Relaxed structures: amorphous Co55B25Zr15Hf5

A learned potential made each cell by melting and quenching, and DFT then relaxed it at 0 K.

A cell of the glass, with its volume free (25 B, 55 Co, 5 Hf and 15 Zr atoms), relaxed in r2SCAN:
100
Lattice="10.4818 0 0 0 10.4818 0 0 0 10.4818" pbc="T T T"
Co 0.885 7.231 0.025
B 1.656 2.195 0.057
Co 10.138 1.98 0.431
Co 5.278 0.722 0.559
Co 3.203 6.095 0.627
Co 9.775 9.007 0.613
B 1.393 9.094 0.572
Co 7.373 9.861 0.725
Hf 8.052 5.004 0.82
Hf 5.033 8.257 0.849
Co 3.26 10.048 0.819
Co 3.457 2.113 0.941
Co 5.556 5.871 1.023
B 9.694 6.906 1.057
Co 7.69 7.515 1.06
Hf 7.631 1.981 1.462
B 9.202 0.121 1.656
Co 2.487 7.92 1.794
Co 1.592 3.247 2.041
B 6.111 4.178 2.016
Co 3.921 4.307 2.056
Co 0.682 5.843 2.052
Zr 1.317 0.6 2.228
Co 9.653 3.462 2.257
B 3.994 0.806 2.397
Co 5.411 2.344 2.423
B 2.669 5.938 2.509
Co 0.347 8.469 2.636
Co 5.838 10.295 2.635
B 6.45 5.832 2.78
B 3.383 2.51 2.941
Co 6.339 7.993 3.029
Co 8.265 9.455 3.035
Co 9.513 1.254 3.242
Co 4.383 6.546 3.276
Co 7.616 4.195 3.467
Zr 8.877 6.818 3.454
Hf 3.681 9.218 3.769
B 0.418 2.669 3.9
Co 10.382 4.714 3.924
Co 1.683 7.051 3.945
B 10.064 9.897 3.858
Co 4.54 1.232 4.374
Co 2.221 1.729 4.438
Zr 5.221 4.047 4.411
Zr 2.353 4.474 4.363
Zr 7.195 1.173 4.476
Co 6.616 6.262 4.758
Co 9.08 2.982 4.931
Co 1.407 9.604 4.851
Co 6.057 9.131 5.026
B 8.756 5 5.14
Co 9.883 8.39 5.19
Zr 10.309 0.939 5.859
Co 0.857 3.274 5.913
Co 0.058 5.825 5.864
Zr 4.198 6.857 5.943
Co 3.204 0.327 6.081
Co 7.238 4.247 6.091
Co 1.688 7.266 6.206
Co 3.912 2.544 6.357
B 6.062 2.693 6.367
B 2.592 8.985 6.43
Co 8.297 6.546 6.471
Co 5.61 0.738 6.574
B 2.049 1.954 6.824
B 6.365 5.936 6.778
B 0.7 8.922 6.76
Co 8.029 1.902 6.862
B 10.043 7.58 7.024
Co 4.644 9.193 6.955
Zr 8.067 9.261 6.958
Co 5.095 4.42 7.318
Zr 9.468 4.154 7.5
Co 1.477 0.044 7.592
Zr 2.431 4.501 7.561
B 5.287 2.423 7.89
B 6.896 3.296 7.998
Co 6.097 7.529 8.032
Co 0.808 6.449 8.23
Co 9.539 0.789 8.532
Co 7.106 5.245 8.483
Co 0.925 2.329 8.552
Co 10.461 8.961 8.636
Hf 3.447 1.253 8.897
Zr 2.722 8.397 8.892
Zr 6.84 0.896 9.018
Co 4.517 6.013 9.108
Zr 8.928 7.004 9.157
Co 5.144 9.503 9.192
B 2.308 5.977 9.434
B 8.57 9.474 9.445
Co 8.423 2.95 9.533
B 7.01 8.55 9.619
B 6.552 6.641 9.912
Co 1.073 0.224 9.959
Zr 5.44 3.584 10.136
Co 2.816 3.926 10.112
Zr 0.445 4.522 10.312
B 8.995 0.378 10.427

A cell of the glass, with its volume free (25 B, 55 Co, 5 Hf and 15 Zr atoms), relaxed in r2SCAN:
100
Lattice="10.5112 0 0 0 10.5112 0 0 0 10.5112" pbc="T T T"
Co 9.52 10.47 0.003
B 1.66 8.07 0.104
Co 5.113 4.489 0.339
Co 1.522 10.121 0.294
Co 0.723 3.79 0.478
Co 0.891 6.269 0.48
Co 6.651 2.814 0.839
B 2.402 1.76 0.936
Co 7.17 5.593 1.112
B 8.164 1.468 1.215
Co 3.257 8.659 1.215
Co 5.204 6.995 1.289
Co 4.404 2.326 1.45
Co 5.708 9.445 1.406
B 6.325 0.918 1.554
Co 2.856 4.092 1.62
Hf 0.12 1.41 1.933
B 4.279 5.413 1.908
Co 9.334 6.46 1.869
B 0.362 5.139 1.985
Co 8.11 10.09 2.003
Hf 8.8 3.773 2.156
Zr 0.253 8.697 2.204
Co 2.408 0.243 2.421
B 2.539 2.317 2.602
B 4.497 8.267 2.678
Hf 2.35 6.379 2.852
Co 7.454 1.647 3.096
Co 0.929 3.68 3.104
Hf 6.858 8.036 3.142
Zr 5.825 3.993 3.199
Zr 4.855 0.308 3.454
Co 7.736 5.774 3.495
Co 4.846 6.521 3.737
B 9.191 7.472 3.723
Co 2.858 8.632 3.731
B 8.971 0.345 3.762
B 9.022 9.156 4.06
Co 0.448 10.309 4.133
Co 9.799 2.156 4.245
Co 1.855 1.661 4.372
Zr 9.983 5.349 4.627
B 2.591 10.38 4.613
Zr 3.121 3.793 4.703
Co 7.21 10.141 4.725
Co 7.749 3.448 4.76
B 6.367 1.838 4.853
B 8.124 1.457 4.983
B 0.72 3.2 5.115
B 3.525 7.257 5.129
Co 1.933 6.067 5.507
Co 8.225 7.784 5.487
B 0.374 1.556 5.798
Co 5.463 8.02 5.775
Zr 0.455 8.168 5.769
Co 9.377 0.102 6.008
Co 5.545 3.248 6.022
Zr 6.823 5.494 6.013
Co 4.315 5.61 6.037
Co 3.413 9.209 5.993
Co 1.511 0.073 6.32
B 1.015 4.322 6.365
Zr 4.414 0.914 6.555
Co 7.093 1.279 6.694
Co 1.985 2.532 6.797
Zr 9.149 3.204 6.793
B 9.011 6.6 6.872
Co 7.128 9.418 6.94
B 3.908 3.533 7.06
Co 0.123 5.734 7.304
Co 3.221 7.301 7.257
B 2.122 9.026 7.541
Co 2.487 4.955 7.608
B 5.107 6.736 7.625
Co 7.165 7.237 7.745
Co 0.096 1.312 7.834
Co 9.193 8.396 7.942
Co 5.026 4.768 8.202
Co 5.142 8.711 8.249
Co 8.521 0.282 8.316
B 6.329 0.024 8.448
Co 2.543 0.575 8.358
Co 0.601 3.585 8.452
Co 1.202 7.282 8.598
Co 0.515 9.685 8.579
Hf 6.081 2.495 8.654
B 1.193 5.229 9.288
Co 3.009 8.846 9.28
Zr 9.198 5.84 9.444
Zr 3.058 3.182 9.482
Co 7.143 4.479 9.513
Co 5.98 6.528 9.564
Zr 9.025 2.537 9.795
Co 1.017 1.574 9.901
Zr 3.349 6.319 9.937
Zr 7.401 8.571 10.127
Co 10.134 8.228 10.242
Zr 4.331 0.286 10.331
Co 7.085 0.548 10.256
B 4.828 8.321 10.343

A cell of the glass, with its volume free (25 B, 55 Co, 5 Hf and 15 Zr atoms), relaxed in r2SCAN:
100
Lattice="10.4858 0 0 0 10.4858 0 0 0 10.4858" pbc="T T T"
B 3.863 10.404 0.106
B 0.507 1.636 0.213
Co 2.027 3.088 0.512
Co 2.495 8.866 0.558
Co 7.107 2.43 0.791
B 7.448 0.385 1.024
Zr 4.432 2.206 0.99
B 0.433 8.048 0.991
Co 0.959 5.093 1.066
Co 6.15 6.507 1.171
Co 9.387 1.066 1.299
Co 9.359 9.25 1.522
Co 8.839 3.93 1.591
Co 3.683 4.759 1.587
Co 6.724 8.862 1.563
Hf 8.766 6.624 1.826
Co 1.913 6.959 1.808
Co 4.498 9.762 1.756
Zr 1.805 0.362 1.977
Co 6.608 4.411 2.027
Co 4.325 7.466 2.054
Co 6.068 0.743 2.525
B 2.852 8.72 2.743
Zr 0.365 2.893 2.884
Co 8.115 2.11 3.074
Co 3.086 3.014 3.181
Co 10.406 5.415 3.295
Co 10.268 0.294 3.538
Co 5.573 2.887 3.533
Co 2.148 5.04 3.549
Co 6.949 7.166 3.498
Co 3.892 0.926 3.585
Zr 0.317 8.161 3.575
Hf 7.899 9.937 3.619
Zr 4.894 5.482 3.921
Co 2.8 7.179 4.005
Zr 5.027 8.855 4.19
Zr 8.207 4.495 4.504
Co 2.377 9.548 4.664
Co 1.708 1.39 4.808
B 7.129 2.304 4.84
B 0.669 5.978 5.045
Co 5.686 1.056 5.148
B 7.412 8.13 5.298
B 0.567 10.079 5.278
Co 0.819 3.975 5.39
Co 9.102 6.814 5.446
B 3.724 0.402 5.491
Zr 9.504 1.595 5.611
Co 9.255 9.272 5.599
B 3.127 7.792 5.748
Co 6.564 6.353 5.845
Co 6.022 3.72 5.927
Co 2.727 5.726 5.878
Zr 3.438 3.079 5.968
Co 6.902 9.917 6.287
B 10.16 5.339 6.38
B 4.81 5.43 6.398
B 5.979 8.214 6.388
Co 4.152 9.17 6.538
Zr 0.677 7.892 6.841
Co 7.365 1.841 6.912
B 8.278 5.461 6.982
Co 0.933 2.498 7.181
Zr 2.045 0.294 7.311
Co 9.439 3.728 7.339
B 7.533 3.82 7.328
Co 4.951 0.74 7.387
Co 9.013 10.313 7.622
Co 2.882 7.242 7.715
Co 5.117 7.236 7.821
Co 6.335 5.267 7.919
Hf 7.845 7.841 7.932
B 5.704 9.278 7.965
Co 3.989 4.905 8.109
Co 9.792 6.183 8.15
B 7.053 0.09 8.232
Zr 1.458 4.73 8.342
Co 3.059 2.55 8.666
Zr 5.682 2.798 8.68
B 2.073 8.66 8.898
Co 3.857 9.412 8.916
B 4.045 0.963 9.191
B 1.066 2.222 9.163
Hf 8.653 1.703 9.279
B 6.091 6.494 9.506
Zr 8.014 4.941 9.712
Co 1.124 7.15 9.717
Hf 0.086 9.743 9.702
Co 2.191 0.7 9.938
B 3.621 4.003 9.916
Co 5.855 0.374 9.993
B 10.291 5.686 10.022
Co 5.664 8.416 9.967
Co 7.945 9.608 9.999
Zr 3.608 6.571 10.13
Co 9.316 7.5 10.098
Co 10.26 3.516 10.264
Co 5.491 4.632 10.371
B 7.395 7.518 10.387

A cell of the glass, with its volume free (25 B, 55 Co, 5 Hf and 15 Zr atoms), relaxed in r2SCAN:
100
Lattice="10.4749 0 0 0 10.4749 0 0 0 10.4749" pbc="T T T"
B 5.134 7.571 0.13
B 0.034 0.1 0.175
Zr 10.161 7.96 0.455
B 6.691 2.063 0.607
Co 7.751 3.892 0.6
B 2.19 5.209 0.62
Zr 2.764 7.717 1.038
Zr 4.782 3.654 1.149
Co 8.269 6.218 1.293
B 9.233 10.249 1.306
Zr 7.04 8.64 1.387
Co 5.291 1.057 1.577
Co 10.266 1.599 1.609
Co 1.736 3.463 1.702
Co 0.773 5.988 1.776
Co 5.418 6.388 1.844
Zr 2.677 0.861 1.919
Co 7.719 0.885 1.982
Co 0.698 9.684 1.97
B 7.105 2.78 2.097
Co 4.583 8.803 2.112
Co 9.779 4.403 2.209
Co 3.116 5.392 2.473
Co 7.363 4.625 2.811
B 7.048 6.579 3.033
B 2.274 9.232 3.011
B 0.369 2.838 3.053
B 3.969 7.032 3.231
Co 9.122 9.791 3.225
Co 8.82 2.723 3.317
Co 3.772 2.564 3.418
Zr 9.495 7.166 3.516
Co 1.797 7.256 3.468
Co 0.283 1.044 3.865
Co 6.387 2.413 3.883
B 1.84 2.462 3.885
Zr 5.488 10.345 3.962
B 9.078 4.726 4.132
Zr 5.134 4.819 4.149
Co 5.655 7.526 4.202
Co 0.775 9.278 4.283
Zr 1.172 4.787 4.354
Co 3.461 8.727 4.388
B 7.635 3.752 4.633
Co 7.604 8.707 4.59
Hf 8.431 1.032 4.997
B 4.834 2.16 5.036
Co 7.569 5.762 5.011
Hf 2.487 0.571 5.238
B 9.522 9.11 5.271
Co 3.355 6.432 5.391
B 9.65 5.783 5.481
Co 3.36 3.311 5.799
Co 0.788 2.525 5.851
B 4.618 7.975 5.884
Co 9.139 3.875 6.018
Hf 0.875 7.564 6.132
Co 0.133 0.082 6.304
Co 6.188 0.924 6.254
B 3.042 8.515 6.299
Co 8.717 7.411 6.361
Co 5.756 6.241 6.494
B 4.212 1.677 6.595
B 4.242 4.975 6.552
Co 6.27 8.679 6.552
Zr 6.374 3.509 6.711
Co 4.256 9.999 6.833
B 7.728 5.74 7.205
Co 8.724 1.853 7.296
Zr 1.903 4.731 7.404
Co 9.944 5.617 7.511
Zr 8.377 9.705 7.5
B 7.056 7.305 7.72
Co 2.085 9.573 7.71
Co 2.368 1.69 7.818
B 5.962 10.187 8
B 6.943 1.324 8.108
Co 0.115 3.01 8.153
Zr 4.01 7.255 8.187
Co 4.875 1.489 8.358
Co 8.317 4.154 8.435
Co 0.08 8.424 8.391
Co 0.187 0.495 8.54
Co 4.418 4.172 8.502
Co 8.679 7.017 8.965
B 1.92 8.233 9.227
Co 6.414 8.488 9.185
Co 6.399 2.929 9.288
Co 1.544 6.348 9.483
Co 2.322 3.863 9.693
Hf 6.537 5.712 9.661
Co 6.638 0.448 9.904
Zr 8.835 1.818 9.905
Co 8.652 9.648 9.955
Zr 4.332 9.909 9.982
Co 3.454 1.92 10.071
Hf 10.195 4.716 10.13
Co 1.769 9.976 10.057
Co 1.099 1.966 10.156
Co 3.946 5.717 10.274
